Relaxed structures from a DFT study of randomly placed interstitial C atoms in RuAl (Pm-3m); 11.8 per 100 lattice sites

They can include metastable forms, forms that only their symmetry keeps from distorting, and reference structures, such as a clean host or a free molecule. Many lattices were held, and may come from another functional. Learned potentials proposed many of the starting structures, and made any amorphous part.

A periodic cell (106 Al, 25 C and 106 Ru atoms), relaxed in PBEsol with the lattice free:
237
Lattice="-0.0046 -12.2827 6.0566 3.0245 -6.151 -12.1346 15.169 3.0828 3.0414" pbc="T T T"
Al 4.525 -7.75 -10.617
Al 7.465 -4.983 -10.574
Ru 3.02 -6.17 -9.157
Ru 12.149 -6.166 -9.158
Ru 6.1 -9.35 -9.149
Ru 3.087 -9.322 -9.149
Ru 6.017 -6.235 -9.012
Ru 8.956 -6.14 -8.971
Al 4.573 -13.755 -7.857
Al 4.514 -10.766 -7.589
C 10.559 -9.217 -7.604
Al 4.491 -7.752 -7.596
Al 13.758 -7.63 -7.641
C 7.495 -6.165 -7.566
Al 16.761 -5.032 -7.593
Al 10.59 -4.592 -7.642
Al 13.716 -4.615 -7.607
C 16.771 -3.07 -7.565
Al 7.47 -8.082 -7.518
Al 10.642 -7.285 -7.506
Al 4.561 -4.575 -7.535
Al 7.533 -4.245 -7.517
Al 7.488 -10.819 -7.188
Ru 12.155 -9.179 -6.181
Ru 15.321 -3.018 -6.171
Ru 12.264 -12.464 -6.098
Ru 3.016 -9.255 -6.117
Ru 15.286 -9.29 -6.15
Ru 3.097 -6.121 -6.131
Ru 6.12 -6.132 -6.117
Ru 9.021 -6.11 -6.062
Ru 8.992 -2.957 -6.063
Ru 12.144 -2.992 -6.059
Ru 3.102 -15.318 -5.994
Ru 6 -15.306 -5.997
C 4.55 -13.862 -5.977
Ru 3.107 -12.341 -6.002
Ru 5.962 -12.318 -6.014
Ru 9.135 -12.252 -5.981
Ru 9.18 -9.251 -6.048
Ru 5.96 -9.229 -6.047
Ru 15.136 -6.177 -6.049
Ru 12.219 -6.063 -6.009
Ru 6.094 -3.002 -5.956
Al 10.534 -4.547 -4.936
Al 13.791 -7.966 -4.668
Al 13.794 -4.187 -4.652
C 7.476 -15.335 -4.575
Al 10.643 -13.939 -4.555
C 13.684 -12.344 -4.61
C 9.145 -10.69 -4.556
Al 11.066 -10.715 -4.585
Al 4.542 -7.674 -4.598
Al 16.734 -7.667 -4.555
Al 10.573 -7.603 -4.574
Al 1.587 -4.668 -4.597
Al 4.544 -4.611 -4.572
Al 16.774 -4.644 -4.587
C 12.138 -1.511 -4.593
Al 14.081 -1.5 -4.573
Al 4.533 -16.918 -4.46
Al 13.69 -14.266 -4.504
Al 7.576 -13.407 -4.528
Al 4.485 -10.735 -4.532
Al 7.206 -10.642 -4.486
Al 13.741 -10.434 -4.52
Al 7.494 -7.649 -4.529
C 13.589 -6.079 -4.491
Al 7.502 -4.584 -4.468
Al 10.221 -1.499 -4.535
Al 16.783 -1.507 -4.522
Al 4.545 -13.75 -4.099
Al 16.716 -10.732 -4.15
Al 7.422 -1.544 -4.089
Ru 15.089 -6.102 -3.159
Ru 12.145 -15.479 -3.05
Ru 6.101 -15.36 -3.062
Ru 9.047 -15.404 -3.107
Ru 15.093 -12.282 -3.088
Ru 3.076 -9.256 -3.12
Ru 9.042 -9.176 -3.14
Ru 3.107 -6.188 -3.144
Ru 12.074 -3.09 -3.118
Ru 15.291 -3.075 -3.094
Ru 15.287 -15.424 -2.954
Ru 12.175 -12.317 -3.047
Ru 6.065 -12.195 -2.966
Ru 9.231 -12.139 -3.046
Ru 5.997 -9.167 -3.013
Ru 15.251 -9.172 -3.021
Ru 12.172 -9.031 -3.046
Ru 6.064 -6.143 -3.038
Ru 12.103 -6.068 -3.026
Ru 9.117 -6.001 -3.009
C 10.632 -4.582 -3.012
Ru 2.948 -3.086 -3.017
Ru 5.934 -3.11 -2.976
Ru 3.063 -15.295 -2.909
Ru 18.139 -15.267 -2.936
Ru 3.025 -12.336 -2.889
Ru 9.103 -3.036 -2.869
Al 1.445 -10.672 -1.962
Al 1.556 -7.751 -2.011
Al 7.671 -13.726 -1.897
Al 10.619 -14.189 -1.634
Al 13.696 -13.892 -1.557
Al 13.681 -10.693 -1.552
Al 10.606 -10.342 -1.569
Al 4.552 -7.691 -1.573
Al 13.99 -7.694 -1.567
C 12.065 -7.552 -1.55
Al 16.743 -7.638 -1.586
Al 1.571 -5.038 -1.641
Al 4.509 -4.699 -1.595
Al 13.704 -4.598 -1.571
Al 16.749 -4.619 -1.639
C 1.511 -3.102 -1.611
Al 13.758 -1.915 -1.59
C 13.713 0.017 -1.562
Al 16.701 -13.39 -1.46
C 10.648 -12.27 -1.511
Al 4.545 -10.708 -1.542
Al 7.49 -10.641 -1.525
Al 7.435 -7.709 -1.515
Al 10.138 -7.67 -1.483
Al 7.439 -4.61 -1.488
Al 4.43 -1.491 -1.495
C 9.081 -1.465 -1.502
Al 11.011 -1.506 -1.468
Al 1.478 -1.159 -1.52
Al 4.94 -13.809 -1.444
C 3.012 -13.721 -1.4
Al 16.676 -10.671 -1.423
Al 7.13 -1.52 -1.438
Al 10.493 -4.546 -1.088
Ru 9.079 -12.258 -0.09
Ru 12.149 -9.145 -0.11
C 1.474 -7.751 -0.079
Ru 2.995 -6.356 -0.05
Ru 15.102 -6.115 -0.122
Ru 2.925 -3.091 -0.108
Ru 15.184 -3.126 -0.091
Ru 12.316 0.071 -0.108
Ru 3.041 -15.178 -0.011
C 7.573 -13.723 0.04
Ru 12.082 -12.311 -0.041
Ru 3.042 -12.23 0.027
Ru 15.107 -12.227 -0.047
C 1.598 -10.822 -0.027
Ru 2.914 -9.29 -0.019
Ru 5.935 -9.285 0.008
Ru 8.989 -9.282 0.002
Ru 15.143 -9.199 -0.043
Ru 12.053 -6.189 -0.035
Ru 5.915 -3.069 0.002
Ru 12.2 -3.109 -0.028
Ru 9.117 -0.002 0.016
Ru 15.199 0.008 -0.027
Ru 6.161 -12.306 0.069
Ru 6.076 -6.198 0.081
Ru 9.052 -2.877 0.088
Ru 2.932 -0.002 0.055
Ru 5.966 0.044 0.052
Ru 8.997 -6.166 0.161
Al 4.403 -4.651 1.096
Al 13.618 -10.682 1.422
Al 13.682 -7.702 1.443
Al 13.679 -4.603 1.391
Al 7.501 -4.249 1.419
Al 11.037 -1.452 1.442
Al 10.596 -10.776 1.516
Al 16.274 -10.742 1.479
Al 7.445 -8.128 1.548
Al 10.579 -8.116 1.504
Al 4.533 -7.786 1.534
C 10.62 -6.169 1.474
Al 1.497 -4.672 1.472
Al 4.398 -1.591 1.483
Al 13.745 -1.605 1.473
Al 7.114 -1.473 1.54
Al 7.547 1.517 1.503
Al 10.72 1.494 1.507
Al 13.72 1.558 1.547
Al 4.529 -13.779 1.622
Al 1.515 -13.72 1.587
Al 7.509 -10.787 1.606
Al 4.527 -10.745 1.568
C 7.473 -6.176 1.623
Al 10.618 -4.229 1.604
C 9.076 -1.44 1.589
Al 1.567 -7.697 1.818
Al 1.499 -10.692 1.918
Ru 12.236 -12.338 2.942
Ru 12.209 -9.272 2.95
Ru 12.103 -6.197 2.892
Ru 15.199 -6.143 2.943
Ru 15.261 -0.099 2.893
Ru 3.044 -12.246 3.047
Ru 15.263 -9.042 3.02
Ru 9.092 -6.287 3.028
Ru 3.143 -6.092 3.012
C 4.612 -4.622 3.018
Ru 15.247 -3.191 2.97
Ru 12.183 -3.03 3.003
Ru 12.215 0.005 2.985
Ru 9.085 -12.29 3.136
Ru 5.97 -12.215 3.098
Ru 15.17 -12.236 3.111
Ru 5.944 -9.273 3.125
Ru 9.075 -9.299 3.105
Ru 3.035 -9.199 3.116
Ru 6.055 -6.14 3.055
Ru 6.034 -3.146 3.124
Ru 9.006 -2.943 3.052
Al 13.605 -4.652 4.125
Al 10.727 -10.726 4.538
Al 13.763 -10.337 4.55
C 9.115 -7.787 4.528
Al 11.045 -7.791 4.531
Al 13.701 -7.628 4.54
Al 10.673 -4.56 4.478
Al 13.704 -1.563 4.492
Al 4.447 -10.785 4.613
Al 7.453 -10.774 4.604
Al 1.522 -10.702 4.619
Al 7.191 -7.816 4.623
Al 4.485 -7.667 4.587
Al 7.681 -4.983 4.612
Ru 9.093 -9.279 6.011
Ru 15.136 -3.101 6.044
Ru 12.205 -9.24 6.104
Ru 15.145 -9.086 6.145
Ru 12.164 -6.109 6.082
Ru 15.046 -6.046 6.145
C 13.653 -4.595 6.051
Ru 5.898 -9.231 6.168
Al 13.641 -7.678 7.636

A periodic cell (106 Al, 25 C and 106 Ru atoms), relaxed in PBEsol with the lattice free:
237
Lattice="-3.0072 6.1195 -12.1604 3.0251 -12.2438 -6.0872 -15.1649 -3.0812 0.0214" pbc="T T T"
C -3.01 -4.644 -16.871
Al -7.177 -7.733 -16.779
Al -4.468 -7.741 -16.801
Al -10.996 -7.647 -16.821
Al -13.609 -7.28 -16.79
Al -1.1 -4.494 -16.79
C -13.656 -9.24 -16.708
C -9.086 -7.608 -16.705
Al -4.925 -4.656 -16.737
Ru -2.969 -6.085 -15.351
Ru -3.097 -3.157 -15.38
Ru -12.158 -9.264 -15.286
Ru -9.177 -9.132 -15.276
Ru -9.067 -6.158 -15.252
Ru 0.074 -6.109 -15.296
Ru -15.106 -6.108 -15.216
Ru -12.059 -6.126 -15.218
Ru -6.141 -6.083 -15.167
C -7.644 -4.709 -15.184
Ru -12.03 -3.171 -15.235
Ru -9.006 -3.168 -15.203
Ru -15.137 -3.117 -15.229
Ru -6.163 -3.127 -15.181
C -7.681 -1.572 -15.158
Al -4.521 -7.637 -14.087
Al -1.556 -1.572 -14.117
Al -4.522 1.357 -14.093
Al -1.509 -7.632 -13.774
Al -13.595 -7.548 -13.754
Al -1.499 -4.526 -13.811
Al -16.687 -1.663 -13.793
Al -4.57 -1.613 -13.767
Al -13.566 -4.649 -13.736
Al -4.494 -4.585 -13.729
Al -13.58 -2.021 -13.71
C -13.623 -0.101 -13.682
C -10.496 -0.084 -13.75
Al -7.544 1.46 -13.678
Al -13.715 -10.321 -13.575
Al -7.581 -7.695 -13.632
Al -10.622 -7.647 -13.626
Al -10.574 -4.695 -13.628
Al -10.61 -2.01 -13.622
Al -10.571 -10.664 -13.303
Al -7.595 -4.626 -13.236
Al -7.534 -1.667 -13.222
Ru -15.205 -5.95 -12.261
Ru -2.974 -2.979 -12.277
Ru -12.09 -0.021 -12.268
Ru -3.064 -9.165 -12.172
Ru 0.019 -9.151 -12.206
Ru -12.139 -9.135 -12.168
C -4.484 -7.589 -12.154
Ru -12.107 -6.094 -12.17
Ru -3.002 -6.14 -12.205
Ru -0.113 -5.972 -12.203
C -1.515 -1.45 -12.183
Ru -15.101 -0.185 -12.189
Ru -3.074 -0.078 -12.206
Ru -9.167 -0.049 -12.194
C -4.533 1.392 -12.161
Ru -3.032 2.858 -12.196
Ru -15.298 2.999 -12.185
Ru -8.979 2.981 -12.167
Ru -3.003 6.029 -12.188
Ru -9.038 -9.161 -12.142
Ru -5.93 -9.16 -12.149
Ru -9.105 -6.185 -12.096
Ru -5.956 -6.172 -12.055
Ru -12.116 -3.175 -12.102
Ru -15.218 -3.077 -12.079
Ru -5.998 -0.066 -12.099
Ru -5.951 2.861 -12.142
Ru -12.107 3.133 -12.132
Ru -5.969 -3.182 -12.001
Ru -9.125 -3.106 -12
Al -13.623 1.524 -11.076
Al -13.66 -7.543 -11.042
Al -16.736 1.082 -10.757
Al -13.667 -10.664 -10.677
Al -1.483 -7.899 -10.68
Al -10.639 -7.652 -10.676
C -1.496 -6.007 -10.703
Al -13.247 -1.57 -10.658
Al -10.637 -10.618 -10.607
Al -7.55 -10.612 -10.612
Al -1.466 -10.402 -10.616
Al -7.627 -7.664 -10.585
C -6.02 -4.697 -10.626
Al -13.601 -4.6 -10.614
Al -10.689 -4.616 -10.571
Al -4.088 -4.473 -10.634
Al -1.397 -4.093 -10.647
C -15.165 -1.583 -10.638
Al -10.612 -1.553 -10.62
Al -4.492 -1.572 -10.563
Al -10.575 1.543 -10.648
Al -7.58 1.46 -10.649
Al -4.483 4.478 -10.642
Al -7.976 -4.635 -10.462
Al -7.565 -1.552 -10.532
Al -1.909 1.365 -10.53
Al -4.533 -10.638 -10.219
Al -4.477 -7.643 -10.227
Al -1.494 -1.447 -10.239
Al -4.563 1.469 -10.232
Ru -12.164 -12.093 -9.171
Ru -9.148 -9.152 -9.163
Ru -12.246 -9.071 -9.164
Ru -2.876 -6.076 -9.174
Ru 0.038 -5.956 -9.229
Ru -15.133 -0.046 -9.161
Ru -12.227 0.156 -9.153
Ru -9.069 -12.232 -9.131
Ru -6.065 -9.077 -9.073
Ru -0.008 -9.093 -9.057
C -13.596 -7.586 -9.094
Ru -6.096 -6.07 -9.081
Ru -5.998 -3.198 -9.068
Ru -12.185 -3.055 -9.058
Ru -15.123 -3.009 -9.096
Ru -6.024 -0.097 -9.077
Ru -9.153 -0.041 -9.066
C -13.727 1.572 -9.147
Ru -9.111 3.033 -9.123
Ru -5.996 3.08 -9.143
Ru -6.052 -12.21 -9.015
Ru -2.923 -9.148 -9.001
Ru -9.277 -6.163 -8.988
Ru -14.995 -6.106 -9.035
Ru -12.143 -6.122 -8.986
Ru -2.932 -3.003 -9.05
Ru -9.165 -2.935 -9.007
Ru -3.076 -0.071 -8.951
Ru -2.933 3.04 -8.99
Al -7.525 1.535 -7.993
Al 1.638 -10.339 -7.663
C -16.579 -0.004 -7.676
Al -10.7 -13.716 -7.637
C -7.58 -12.195 -7.644
Al -1.548 -11.125 -7.595
Al -10.639 -10.675 -7.64
Al -4.547 -10.692 -7.588
Al -13.621 -10.595 -7.586
Al -7.618 -10.286 -7.621
C -1.417 -9.198 -7.569
Al -7.669 -7.622 -7.562
Al -4.526 -7.601 -7.575
Al -1.427 -7.251 -7.59
Al -8.009 -4.598 -7.55
C -6.073 -4.622 -7.56
Al -4.125 -4.592 -7.596
Al -7.199 -1.558 -7.575
Al -11.053 -1.408 -7.614
Al -10.644 1.593 -7.58
Al -10.629 -8.034 -7.54
C -10.69 -6.1 -7.497
Al -13.659 -4.518 -7.463
Al -1.383 -4.498 -7.523
Al -10.729 -4.157 -7.454
Al -13.719 -1.564 -7.49
Al -4.473 -1.605 -7.521
Al -1.456 -1.586 -7.468
C -9.119 -1.405 -7.531
Al -1.573 1.137 -7.465
Al -4.555 1.525 -7.539
Al -13.608 -7.659 -7.147
Ru -9.066 -12.186 -6.238
Ru -2.959 -9.184 -6.177
Ru -15.284 0.027 -6.169
Ru -6.12 -12.315 -6.113
Ru -3.03 -12.342 -6.147
Ru 0.082 -12.3 -6.113
Ru -12.089 -12.147 -6.138
Ru -0.021 -9.234 -6.123
Ru -6.076 -9.136 -6.098
Ru -6.129 -6.063 -6.147
Ru -2.989 -6.12 -6.078
Ru -6.051 -3.166 -6.132
Ru -2.95 -3.095 -6.054
Ru -9.068 -2.88 -6.086
Ru -9.011 0.084 -6.078
C -7.535 1.503 -6.061
Ru -12.113 -9.226 -6.013
Ru -9.106 -9.187 -6.025
Ru -9.184 -6.113 -6.007
Ru 0.039 -6.142 -6.042
Ru -12.058 -6.045 -6.006
Ru -15.216 -3.115 -5.966
Ru 0.064 -3.03 -6.014
Ru -6.055 0.063 -6.002
Ru -12.221 -2.923 -5.903
Ru -3.142 -0.075 -5.899
Ru -12.153 0.016 -5.935
Al -4.578 -10.723 -4.976
Al -4.531 -7.657 -4.942
Al -7.599 -10.709 -4.63
Al -7.625 -7.717 -4.602
Al -1.564 -7.66 -4.592
Al 1.546 -7.665 -4.637
Al -4.52 -4.686 -4.59
Al -7.624 -4.582 -4.565
Al -1.471 -4.607 -4.633
Al -10.586 -10.685 -4.549
Al -13.606 -7.703 -4.489
Al -10.607 -7.735 -4.515
Al -13.675 -4.62 -4.488
Al -10.607 -4.5 -4.514
Al -4.513 -1.989 -4.548
Al -7.476 -1.597 -4.497
Al -1.486 -1.645 -4.519
Al -14.092 -1.509 -4.499
C -12.156 -1.451 -4.452
Al -10.235 -1.448 -4.5
C -4.583 -0.063 -4.505
Al -1.588 1.558 -4.522
Ru -0.052 -6.222 -3.156
Ru -3.195 -6.319 -3.071
Ru -6.101 -6.246 -3.051
Ru -6.043 -3.187 -3.081
Ru -3.032 -3.237 -3.064
Ru 0.072 -3.144 -3.074
Ru -12.245 -3.001 -3.05
Ru -9.055 -3.043 -3.068
Ru -5.995 -0.082 -3.08
Ru -12.019 -6.158 -2.968
Ru -9.034 -6.158 -2.982
Ru -3.02 -0.128 -2.982
Ru -15.278 -3.123 -2.919
Al -13.681 -4.723 -1.566
Al -10.622 -4.306 -1.635
Al -1.509 -1.989 -1.587
Al -7.503 -1.575 -1.554
Al -7.576 -4.26 -1.485
Al -10.657 -1.848 -1.532
Al -4.524 -1.748 -1.532
C -1.546 -0.035 -1.484

A periodic cell (106 Al, 25 C and 106 Ru atoms), relaxed in PBEsol with the lattice free:
237
Lattice="0.0004 -6.1135 12.192 -9.0904 9.148 6.0848 -12.1539 -9.1755 -3.051" pbc="T T T"
Al -10.695 -7.633 -1.662
Al -13.665 -7.552 -1.176
Ru -12.143 -9.024 -0.064
Ru -15.175 -6.058 -0.057
Ru -12.021 -5.998 -0.05
Ru -9.118 -6.044 -0.05
C -7.599 -4.685 -0.007
C -10.648 -4.535 -0.021
Ru -9.127 -3.193 0.034
Ru -6.186 -3.237 0.017
Al -13.632 -4.526 1.117
Al -13.655 -7.518 1.522
Al -10.637 -7.527 1.49
Al -16.307 -4.449 1.481
Al -13.596 -1.569 1.523
Al -1.14 -1.509 1.467
C -3.078 -1.439 1.48
Al -4.564 -4.51 1.573
Al -10.595 -1.59 1.567
Al -7.647 -1.579 1.624
Al -5 -1.622 1.583
Al -4.626 1.565 1.574
Al -7.608 -4.566 1.933
Al -10.554 -4.544 1.929
Ru -18.242 -3.115 2.855
Ru -18.322 -0.039 2.888
Ru -12.21 -12.073 2.968
Ru -9.113 -9.188 2.986
Ru -12.284 -9.112 2.998
C -13.635 -4.477 3.048
Ru -3.02 -2.954 2.96
Ru -3.144 0.009 2.996
Ru -9.165 2.917 3.017
Ru -9.082 -6.123 3.076
Ru -12.189 -6.032 3.072
Ru -15.08 -5.943 3.092
Ru -12.158 -3.084 3.125
Ru -15.11 -2.975 3.112
Ru -11.992 -0.062 3.115
Ru -9.117 0.03 3.127
C -10.57 1.441 3.092
Ru -6.105 3.144 3.108
Ru -6.011 -6.085 3.179
Ru -6.125 -3.067 3.15
Ru -9.1 -2.997 3.17
Ru -15.173 -0.067 3.167
Ru -6.076 0.041 3.157
Al -1.477 -1.433 4.137
Al -10.649 -7.656 4.172
Al -7.561 -7.744 4.154
Al -17.109 1.506 4.377
Al -10.669 -10.595 4.536
Al -4.447 -4.27 4.549
Al -19.749 -1.475 4.494
Al -17.121 -1.513 4.498
Al -13.57 4.454 4.547
C -6.083 4.62 4.493
Al -13.7 -7.58 4.608
Al -10.529 -4.596 4.629
Al -7.636 -4.563 4.641
Al -16.762 -4.542 4.569
Al -4.629 -1.804 4.624
C -15.166 -1.538 4.587
C -4.538 0.088 4.592
C -15.174 1.53 4.634
Al -4.489 1.991 4.611
Al -8.005 4.496 4.55
Al -10.636 4.567 4.622
C -4.582 -6.182 4.652
Al -13.223 -1.571 4.699
Al -10.483 -1.554 4.713
Al -7.569 -1.548 4.69
Al -13.221 1.519 4.684
Al -7.598 1.545 4.668
Al -13.687 -10.566 4.93
Al -13.624 -4.572 4.966
Al -10.521 1.501 5.047
Ru -9.099 -9.115 6.05
Ru -15.221 -6.084 6.042
Ru -15.269 -2.953 6.031
Ru -18.245 0.099 6.024
Ru -3.034 0.057 6.048
Ru -9.077 6.142 6.033
Ru -12.148 -12.095 6.061
Ru -15.307 -9.09 6.142
Ru -12.091 -9.023 6.115
C -7.498 -7.675 6.08
C -10.622 -7.615 6.089
Ru -9.037 -6.256 6.101
Ru -6.053 -6.212 6.13
Ru -18.305 -3.028 6.101
Ru -2.923 -2.938 6.068
C -1.546 -1.41 6.056
Ru -15.152 0.021 6.054
Ru -5.982 0.031 6.128
Ru -15.229 3.008 6.066
Ru -6.074 3.174 6.061
Ru -12.048 -6.134 6.167
Ru -12.015 -3.167 6.221
Ru -6.035 -3.204 6.201
Ru -9.055 -3.11 6.175
Ru -12.085 -0.066 6.244
Ru -9.004 -0.038 6.229
Ru -12.104 3.138 6.176
Ru -9.092 3.068 6.185
Ru -12.121 6.152 6.175
Al -10.664 -10.674 7.542
Al -19.759 -1.082 7.514
C -13.677 -0.005 7.534
Al -13.745 -7.628 7.618
Al -16.776 -7.214 7.579
C -5.975 -4.784 7.602
Al -14.093 -4.641 7.614
Al -1.525 -4.553 7.559
Al -16.777 -4.52 7.557
Al -4.098 -4.519 7.629
Al -7.553 -1.588 7.647
Al -16.794 -1.51 7.551
Al -4.564 -1.543 7.639
Al -16.764 1.524 7.573
Al -7.564 1.59 7.621
Al -4.571 1.638 7.591
Al -10.566 4.621 7.624
Al -7.618 4.616 7.592
Al -13.707 -10.675 7.65
C -12.169 -4.674 7.66
Al -10.278 -4.718 7.673
Al -7.847 -4.619 7.714
C -19.769 -2.98 7.655
Al -13.611 -1.932 7.651
Al -10.477 -1.551 7.66
Al -10.6 1.544 7.723
Al -13.609 1.915 7.65
Al -7.526 -7.784 8.005
Al -10.597 -7.724 8.009
Ru -9.2 -12.27 8.941
Ru -12.273 -12.301 9.044
Ru -15.112 -0.1 8.964
Ru -6.038 -9.361 9.107
Ru -9.119 -9.257 9.12
Ru -15.331 -9.171 9.076
Ru -12.261 -9.18 9.108
Ru -15.223 -6.172 9.145
Ru -12.157 -6.17 9.104
Ru -5.963 -6.162 9.149
Ru -12.046 -3.19 9.142
Ru -6.058 -3.2 9.075
Ru -18.32 -3.035 9.083
Ru -15.261 -3.041 9.095
Ru -3.021 -2.978 9.129
Ru -12.137 -0.073 9.066
Ru -9.178 3.072 9.107
Ru -6.097 3.12 9.067
Ru -9.018 6.141 9.143
Ru -9.008 -6.245 9.2
Ru -3.073 -6.207 9.208
Ru -18.238 -5.964 9.186
Ru -9.16 -3.129 9.235
Ru -9.002 0.004 9.225
Ru -6.079 -0.006 9.232
Ru -12.179 3.102 9.245
Al -10.715 -10.77 10.217
Al -7.67 -10.809 10.248
Al -1.502 -4.513 10.224
Al -13.696 -4.637 10.287
Al -13.708 -10.661 10.573
Al -4.583 -8.162 10.627
Al -13.686 -7.66 10.601
Al -10.544 -5.089 10.646
Al -20.176 -4.543 10.639
C -18.248 -4.479 10.589
Al -4.517 -4.342 10.633
Al -13.659 -1.631 10.615
Al -16.685 -1.545 10.604
Al -10.64 1.542 10.639
Al -7.623 1.863 10.636
Al -7.68 4.309 10.599
Al -10.612 4.616 10.598
Al -10.597 -7.766 10.666
Al -7.559 -7.8 10.688
Al -16.684 -7.572 10.69
C -4.508 -6.245 10.693
Al -7.578 -4.737 10.709
Al -16.328 -4.613 10.702
C -10.662 -3.147 10.672
Al -7.525 -1.997 10.66
Al -4.585 -1.868 10.697
Al -10.606 -1.218 10.651
C -7.597 -0.067 10.658
C -4.572 0.04 10.678
Al -13.607 1.045 10.653
Ru -18.21 -3.077 12.019
Ru -12.046 -9.183 12.143
Ru -15.157 -9.07 12.116
Ru -6.018 -6.228 12.119
Ru -18.197 -6.028 12.103
Ru -0.131 -6.011 12.084
C -1.599 -4.661 12.149
Ru -12.114 -3.184 12.112
Ru -9.173 -3.204 12.124
Ru -9.025 -6.327 12.2
Ru -12.183 -6.204 12.164
Ru -3.067 -6.149 12.188
C -13.576 -4.619 12.205
Ru -6.066 -3.183 12.231
Ru -2.99 -3.179 12.218
Ru -15.04 -3.103 12.208
Ru -15.225 -0.061 12.178
Ru -12.099 -0.102 12.212
Ru -8.999 0.012 12.178
Ru -6.109 0.022 12.185
Ru -12.197 2.994 12.154
Ru -9.234 3.085 12.158
Ru -15.075 -6.078 12.263
Al -10.562 -4.797 13.354
Al -19.789 -4.599 13.581
Al -16.696 -1.634 13.632
Al -16.698 -7.589 13.66
Al -7.583 -4.73 13.703
Al -16.701 -4.617 13.673
Al -7.673 -1.966 13.658
Al -13.578 -1.614 13.735
Al -10.591 -1.603 13.684
Al -4.528 -1.569 13.707
C -7.523 -0.03 13.745
Al -10.655 1.487 13.699
Al -7.639 1.913 13.667
Al -13.567 1.335 13.751
Al -13.593 -4.717 14.112
Ru -9.037 -0.037 15.097
Ru -11.996 -3.189 15.247
Ru -12.052 -0.156 15.225
Ru -6.08 0.004 15.162
Ru -9.167 3.022 15.204
Ru -15.149 -3.222 15.287
Al -10.586 1.413 16.689
Al -7.632 1.558 16.67
